Relaxed surfaces of MnAlSc3Hf2Nb5O24 (P-1)

Miller indices refer to the conventional cell with roughly a = 6.9 Å, b = 17.0 Å, c = 7.0 Å, alpha = 88.8°, beta = 86.5°, gamma = 90.3°. A slab's termination, or an adsorbate's site, needn't be the most stable one. Unless it was free, the lattice is the bulk crystal's, which may come from another functional.

A (010) slab (2 Al, 4 Hf, 2 Mn, 10 Nb, 48 O and 6 Sc atoms, net moment 8 μB), relaxed in r2SCAN with the first 40 atoms held:
72
Lattice="6.9176 0 0 0.392 7.0417 0 0 0 30.5924" pbc="T T F"
Nb 0.917 0.877 9.474
Nb 4.564 4.404 9.469
Sc 4.359 0.882 10.27
Sc 1.128 4.395 10.276
O 2.343 0.503 10.625
O 6.393 1.288 10.643
O 6.004 4.004 10.643
O 3.144 4.782 10.628
O 4.19 2.277 11.93
O 0.901 5.793 11.934
O 4.97 6.549 11.938
O 1.278 3.03 11.968
Sc 2.935 6.158 12.337
Hf 6.219 2.656 12.357
Nb 6.4 6.175 13.124
Nb 2.795 2.655 13.237
O 2.251 0.755 13.517
O 6.466 1.018 13.491
O 5.93 4.293 13.506
O 3.184 4.533 13.526
O 4.13 2.452 14.666
O 0.896 6.022 14.717
O 5.022 6.37 14.73
O 1.322 2.754 14.768
Nb 0.993 0.744 15.185
Hf 4.568 4.416 15.25
Mn 4.428 0.749 15.965
O 6.326 1.032 16.249
Al 1.086 3.953 16.176
O 2.491 0.492 16.306
O 6.172 3.792 16.273
O 2.848 4.448 16.316
O 4.404 1.942 17.433
O 4.76 5.899 17.443
O 1.08 2.599 17.476
O 0.926 5.359 17.5
Al 6.166 2.438 17.573
Mn 2.823 5.641 17.784
Hf 2.683 1.974 18.499
Nb 6.259 5.646 18.564
O 4.226 2.477 6.21
O 1.234 2.803 6.215
O 0.983 6.001 6.214
O 4.906 6.328 6.21
Sc 6.186 2.64 6.824
Sc 2.945 6.164 6.817
Nb 2.731 2.642 7.29
Nb 6.402 6.163 7.289
O 2.356 0.777 7.838
O 6.382 0.982 7.839
O 6.017 4.302 7.836
O 3.121 4.505 7.837
O 4.179 2.537 9.007
O 1.309 2.745 9.016
O 0.905 6.059 9.023
O 4.963 6.266 9.015
O 6.293 0.405 18.983
O 5.935 3.62 18.957
O 2.453 0.008 19.107
O 2.806 3.942 19.258
O 4.11 1.913 20.208
O 1.279 2.045 20.229
O 0.715 5.496 20.221
O 4.976 5.522 20.207
Nb 4.863 3.63 20.747
Nb 0.508 0.321 20.798
Hf 1.596 3.873 20.904
Sc 3.849 0.125 21.008
O 6.428 3.521 21.677
O 5.904 0.44 21.767
O 3.335 3.955 21.892
O 2.408 6.994 21.856

A (010) slab (2 Al, 4 Hf, 2 Mn, 10 Nb, 48 O and 6 Sc atoms, net moment 8 μB), relaxed in r2SCAN with the first 24 atoms held:
72
Lattice="6.9176 0 0 0.392 7.0417 0 0 0 30.5924" pbc="T T F"
O 3.335 3.955 6.205
O 2.408 6.994 6.242
O 5.904 0.44 6.331
O 6.428 3.521 6.42
Sc 3.849 0.125 7.089
Hf 1.596 3.873 7.193
Nb 0.508 0.321 7.299
Nb 4.863 3.63 7.35
O 4.11 1.913 7.889
O 1.279 2.045 7.868
O 0.715 5.496 7.876
O 4.976 5.522 7.89
O 2.806 3.942 8.839
O 2.453 0.008 8.99
O 6.293 0.405 9.114
O 5.935 3.62 9.14
Nb 6.259 5.646 9.533
Hf 2.683 1.974 9.598
Mn 2.823 5.641 10.313
Al 6.166 2.438 10.524
O 1.08 2.599 10.621
O 0.926 5.359 10.597
O 4.404 1.942 10.664
O 4.76 5.899 10.654
O 2.479 0.483 11.767
O 6.174 3.791 11.826
O 2.855 4.421 11.752
O 6.319 1.033 11.856
Al 1.087 3.948 11.917
Mn 4.42 0.746 12.127
Hf 4.569 4.414 12.839
Nb 0.988 0.741 12.903
O 1.322 2.752 13.327
O 4.135 2.448 13.432
O 0.9 6.018 13.375
O 5.014 6.368 13.366
O 2.255 0.754 14.567
O 6.467 1.011 14.597
O 5.93 4.294 14.58
O 3.179 4.529 14.556
Nb 2.794 2.651 14.86
Nb 6.399 6.173 14.973
Hf 6.214 2.652 15.72
Sc 2.937 6.156 15.742
O 1.273 3.022 16.125
O 4.189 2.277 16.169
O 0.904 5.794 16.159
O 4.971 6.542 16.161
O 2.351 0.51 17.442
O 6.387 1.277 17.427
O 6.007 4.012 17.427
O 3.135 4.766 17.44
Sc 1.124 4.39 17.828
Sc 4.36 0.879 17.851
Nb 0.918 0.874 18.576
Nb 4.561 4.4 18.585
O 4.19 2.541 19.078
O 1.305 2.735 19.059
O 0.911 6.061 19.051
O 4.949 6.253 19.07
O 2.368 0.779 20.223
O 6.374 0.972 20.222
O 6.032 4.298 20.227
O 3.109 4.5 20.227
Nb 2.726 2.641 20.789
Nb 6.415 6.153 20.787
Sc 6.179 2.631 21.237
Sc 2.962 6.165 21.244
O 4.222 2.479 21.867
O 1.224 2.792 21.857
O 0.999 5.999 21.856
O 4.917 6.317 21.865

A (010) slab with H added as an adsorbate (2 Al, 1 H, 4 Hf, 2 Mn, 10 Nb, 48 O and 6 Sc atoms, net moment 9 μB), relaxed in r2SCAN with the first 24 atoms held:
73
Lattice="6.9176 0 0 0.392 7.0417 0 0 0 30.5924" pbc="T T F"
O 3.335 3.955 6.205
O 2.408 6.994 6.242
O 5.904 0.44 6.331
O 6.428 3.521 6.42
Sc 3.849 0.125 7.089
Hf 1.596 3.873 7.193
Nb 0.508 0.321 7.299
Nb 4.863 3.63 7.35
O 4.11 1.913 7.889
O 1.279 2.045 7.868
O 0.715 5.496 7.876
O 4.976 5.522 7.89
O 2.806 3.942 8.839
O 2.453 0.008 8.99
O 6.293 0.405 9.114
O 5.935 3.62 9.14
Nb 6.259 5.646 9.533
Hf 2.683 1.974 9.598
Mn 2.823 5.641 10.313
Al 6.166 2.438 10.524
O 1.08 2.599 10.621
O 0.926 5.359 10.597
O 4.404 1.942 10.664
O 4.76 5.899 10.654
O 2.337 0.319 11.721
O 6.394 0.959 11.84
O 2.857 4.358 11.783
O 6.164 3.716 11.88
Al 1.068 3.955 11.941
Mn 4.38 0.56 12.162
Nb 0.905 0.413 12.858
Hf 4.503 4.071 12.892
O 1.369 2.561 13.297
O 0.816 5.649 13.325
O 4.906 6.014 13.469
O 4.286 2.175 13.779
O 2.198 0.48 14.558
O 6.43 0.683 14.596
O 5.914 4.003 14.629
O 3.081 4.227 14.645
Nb 2.464 2.408 14.872
Nb 6.216 5.894 14.919
Hf 5.73 2.276 15.567
Sc 2.802 5.891 15.707
O 0.974 2.667 16.086
O 0.794 5.533 16.166
O 4.844 6.248 16.239
O 3.874 1.982 16.363
O 6.16 0.983 17.39
O 5.731 3.727 17.412
O 2.162 0.183 17.466
O 2.9 4.414 17.509
Sc 0.855 4.075 17.59
Sc 4.154 0.569 17.865
Nb 0.654 0.468 18.477
Nb 4.342 4.059 18.593
O 1.047 2.45 19.004
O 0.638 5.692 18.987
O 4.501 5.918 19.241
O 4.165 2.202 19.27
O 6.199 0.589 20.149
O 2.062 0.524 20.191
O 5.806 4.018 20.279
O 2.883 4.078 20.352
Nb 2.026 2.395 20.688
Nb 6.408 5.795 20.823
Sc 5.517 2.219 20.971
Sc 3.102 5.912 21.018
O 0.605 2.47 21.785
O 1.033 5.685 21.771
O 4.906 6.161 21.927
O 3.691 2.047 22.019
H 3.64 1.344 22.678

A (010) slab with H added as an adsorbate (2 Al, 1 H, 4 Hf, 2 Mn, 10 Nb, 48 O and 6 Sc atoms, net moment 9 μB), relaxed in r2SCAN with the first 24 atoms held:
73
Lattice="6.9176 0 0 0.392 7.0417 0 0 0 30.5924" pbc="T T F"
O 3.335 3.955 6.205
O 2.408 6.994 6.242
O 5.904 0.44 6.331
O 6.428 3.521 6.42
Sc 3.849 0.125 7.089
Hf 1.596 3.873 7.193
Nb 0.508 0.321 7.299
Nb 4.863 3.63 7.35
O 4.11 1.913 7.889
O 1.279 2.045 7.868
O 0.715 5.496 7.876
O 4.976 5.522 7.89
O 2.806 3.942 8.839
O 2.453 0.008 8.99
O 6.293 0.405 9.114
O 5.935 3.62 9.14
Nb 6.259 5.646 9.533
Hf 2.683 1.974 9.598
Mn 2.823 5.641 10.313
Al 6.166 2.438 10.524
O 1.08 2.599 10.621
O 0.926 5.359 10.597
O 4.404 1.942 10.664
O 4.76 5.899 10.654
O 2.366 0.382 11.755
O 2.85 4.397 11.776
O 6.381 1.004 11.86
O 6.182 3.758 11.86
Al 1.089 3.921 11.92
Mn 4.391 0.648 12.154
Nb 0.947 0.635 12.909
Hf 4.546 4.278 12.858
O 1.322 2.672 13.364
O 4.119 2.333 13.493
O 0.873 5.884 13.458
O 5.004 6.185 13.451
O 2.238 0.65 14.62
O 5.921 4.126 14.632
O 3.142 4.416 14.593
O 6.434 0.883 14.661
Nb 2.748 2.54 14.845
Nb 6.333 6.035 14.946
Sc 2.823 6.03 15.728
Hf 6.21 2.518 15.753
O 4.18 2.193 16.216
O 1.254 2.881 16.241
O 4.886 6.397 16.184
O 0.824 5.659 16.271
O 2.264 0.428 17.494
O 6.331 1.11 17.521
O 5.984 3.878 17.489
O 3.084 4.655 17.473
Sc 4.284 0.745 17.715
Sc 1.08 4.285 17.849
Nb 4.5 4.204 18.564
Nb 0.862 0.757 18.65
O 4.111 2.374 19.069
O 4.866 6.159 19.074
O 1.027 2.617 19.271
O 1.1 5.924 19.275
O 5.9 4.249 20.248
O 3.129 4.306 20.227
O 2.334 0.715 20.31
O 6.357 0.757 20.389
Nb 5.863 6.114 20.797
Nb 2.932 2.478 20.885
Sc 2.436 5.954 21
Sc 6.528 2.588 21.071
O 4.473 2.352 21.84
O 4.416 6.211 21.858
O 1.423 2.843 21.976
O 0.643 5.756 22.078
H 0.661 4.985 22.662

A (010) slab with H added as an adsorbate (2 Al, 1 H, 4 Hf, 2 Mn, 10 Nb, 48 O and 6 Sc atoms, net moment 9 μB), relaxed in r2SCAN with the first 24 atoms held:
73
Lattice="6.9176 0 0 0.392 7.0417 0 0 0 30.5924" pbc="T T F"
O 4.226 2.477 6.205
O 1.234 2.803 6.21
O 0.983 6.001 6.209
O 4.906 6.328 6.205
Sc 6.186 2.64 6.819
Sc 2.945 6.164 6.812
Nb 2.731 2.642 7.285
Nb 6.402 6.163 7.284
O 2.356 0.777 7.834
O 6.382 0.982 7.834
O 6.017 4.302 7.832
O 3.121 4.505 7.832
O 4.179 2.537 9.002
O 1.309 2.745 9.012
O 0.905 6.059 9.018
O 4.963 6.266 9.01
Nb 0.917 0.877 9.47
Nb 4.564 4.404 9.464
Sc 4.359 0.882 10.265
Sc 1.128 4.395 10.272
O 2.343 0.503 10.621
O 6.393 1.288 10.639
O 6.004 4.004 10.638
O 3.144 4.782 10.623
O 4.184 2.266 11.907
O 1.277 3.002 11.949
O 0.925 5.787 11.949
O 4.992 6.542 11.915
Hf 6.185 2.629 12.35
Sc 2.93 6.171 12.321
Nb 6.384 6.182 13.123
Nb 2.756 2.673 13.221
O 6.533 1 13.502
O 5.983 4.284 13.466
O 3.211 4.537 13.489
O 2.309 0.753 13.557
O 4.213 2.465 14.6
O 5.072 6.358 14.684
O 1.416 2.825 14.772
O 0.968 5.959 14.823
Nb 1.039 0.748 15.213
Hf 4.592 4.414 15.187
Mn 4.473 0.868 15.897
Al 1.158 4.24 16.036
O 6.249 4 16.223
O 6.485 1.218 16.279
O 2.951 4.61 16.334
O 2.414 0.667 16.492
O 4.478 2.242 17.406
O 4.885 6.243 17.443
Al 6.259 2.657 17.496
O 1.157 2.907 17.483
O 0.978 5.61 17.489
Mn 2.944 5.858 17.842
Hf 2.758 2.217 18.393
Nb 6.365 5.894 18.494
O 6.014 3.896 18.923
O 6.439 0.663 19.034
O 2.508 0.28 19.248
O 2.933 4.187 19.266
O 4.23 2.173 20.201
O 1.384 2.294 20.202
O 5.118 5.797 20.249
O 0.845 5.742 20.275
Nb 0.747 0.55 20.676
Nb 4.975 3.888 20.691
Sc 3.895 0.383 20.92
Hf 1.743 4.099 20.891
O 6.517 3.673 21.675
O 2.133 0.261 21.89
O 6.04 0.781 21.857
O 3.446 4.202 21.891
H 6.099 1.627 22.33

A (010) slab with H added as an adsorbate (2 Al, 1 H, 4 Hf, 2 Mn, 10 Nb, 48 O and 6 Sc atoms, net moment 9 μB), relaxed in r2SCAN with the first 24 atoms held:
73
Lattice="6.9176 0 0 0.392 7.0417 0 0 0 30.5924" pbc="T T F"
O 4.226 2.477 6.205
O 1.234 2.803 6.21
O 0.983 6.001 6.209
O 4.906 6.328 6.205
Sc 6.186 2.64 6.819
Sc 2.945 6.164 6.812
Nb 2.731 2.642 7.285
Nb 6.402 6.163 7.284
O 2.356 0.777 7.834
O 6.382 0.982 7.834
O 6.017 4.302 7.832
O 3.121 4.505 7.832
O 4.179 2.537 9.002
O 1.309 2.745 9.012
O 0.905 6.059 9.018
O 4.963 6.266 9.01
Nb 0.917 0.877 9.47
Nb 4.564 4.404 9.464
Sc 4.359 0.882 10.265
Sc 1.128 4.395 10.272
O 2.343 0.503 10.621
O 6.393 1.288 10.639
O 6.004 4.004 10.638
O 3.144 4.782 10.623
O 4.189 2.287 11.905
O 0.911 5.795 11.926
O 4.98 6.545 11.927
O 1.276 3.033 11.962
Sc 2.934 6.163 12.319
Hf 6.197 2.643 12.353
Nb 6.396 6.165 13.115
Nb 2.784 2.693 13.23
O 2.284 0.772 13.482
O 6.523 0.999 13.474
O 5.952 4.297 13.487
O 3.21 4.557 13.543
O 4.21 2.457 14.608
O 0.963 5.957 14.728
O 5.076 6.392 14.739
O 1.406 2.791 14.771
Nb 1.043 0.721 15.134
Hf 4.6 4.395 15.269
Mn 4.5 0.83 15.93
Al 1.162 4.098 16.112
O 2.533 0.507 16.238
O 6.43 1.127 16.213
O 6.242 3.857 16.247
O 2.988 4.335 16.491
O 4.487 2.107 17.389
O 0.941 5.581 17.375
O 4.962 6.237 17.385
O 1.155 2.802 17.524
Al 6.283 2.486 17.602
Mn 2.93 6.08 17.848
Hf 2.893 2.699 18.442
Nb 6.412 5.952 18.449
O 6.479 0.929 18.896
O 6.006 4.024 18.936
O 2.543 0.713 19.207
O 2.984 4.534 19.357
O 0.901 6.008 20.111
O 4.279 2.476 20.233
O 5.15 6.042 20.199
O 1.414 2.686 20.296
Nb 0.84 0.864 20.481
Sc 3.916 0.65 20.838
Nb 5.032 4.187 20.774
Hf 1.755 4.475 21.009
O 6.127 1.008 21.712
O 6.607 4.135 21.739
O 2.134 0.39 21.772
O 3.523 4.483 21.964
H 6.303 1.211 22.636

A (010) slab with H added as an adsorbate (2 Al, 1 H, 4 Hf, 2 Mn, 10 Nb, 48 O and 6 Sc atoms, net moment 9 μB), relaxed in r2SCAN with the first 24 atoms held:
73
Lattice="6.9176 0 0 0.392 7.0417 0 0 0 30.5924" pbc="T T F"
O 4.226 2.477 6.205
O 1.234 2.803 6.21
O 0.983 6.001 6.209
O 4.906 6.328 6.205
Sc 6.186 2.64 6.819
Sc 2.945 6.164 6.812
Nb 2.731 2.642 7.285
Nb 6.402 6.163 7.284
O 2.356 0.777 7.834
O 6.382 0.982 7.834
O 6.017 4.302 7.832
O 3.121 4.505 7.832
O 4.179 2.537 9.002
O 1.309 2.745 9.012
O 0.905 6.059 9.018
O 4.963 6.266 9.01
Nb 0.917 0.877 9.47
Nb 4.564 4.404 9.464
Sc 4.359 0.882 10.265
Sc 1.128 4.395 10.272
O 2.343 0.503 10.621
O 6.393 1.288 10.639
O 6.004 4.004 10.638
O 3.144 4.782 10.623
O 4.188 2.287 11.919
O 0.902 5.79 11.908
O 4.965 6.539 11.919
O 1.285 3.036 11.971
Sc 2.93 6.16 12.324
Hf 6.217 2.654 12.354
Nb 6.396 6.164 13.102
Nb 2.803 2.68 13.235
O 2.276 0.77 13.501
O 6.486 1.001 13.453
O 5.958 4.284 13.524
O 3.2 4.549 13.543
O 4.182 2.462 14.641
O 0.924 6.001 14.66
O 5.03 6.378 14.708
O 1.338 2.762 14.779
Nb 1.023 0.71 15.143
Hf 4.571 4.417 15.276
Mn 4.429 0.766 15.934
O 6.351 1.095 16.166
Al 1.177 3.958 16.181
O 2.496 0.471 16.277
O 2.939 4.347 16.377
O 6.204 3.895 16.465
O 0.954 5.519 17.327
O 4.899 6.052 17.338
O 4.41 1.979 17.42
O 1.133 2.646 17.541
Al 6.233 2.265 17.626
Mn 2.903 5.818 17.917
Nb 6.305 5.376 18.287
Hf 2.795 2.229 18.557
O 6.411 0.759 18.829
O 5.942 3.594 18.978
O 2.519 0.336 19.29
O 2.876 4.13 19.367
O 0.757 5.657 19.986
O 5.036 5.664 20.055
O 4.192 2.128 20.314
Nb 0.413 0.546 20.437
O 1.334 2.273 20.453
Nb 4.874 3.875 20.808
Sc 3.9 0.265 20.863
Hf 1.611 4.152 20.972
O 5.963 0.555 21.616
O 6.463 3.872 21.736
O 2.422 6.906 21.832
O 3.379 4.204 21.976
H 2.243 6.9 22.776
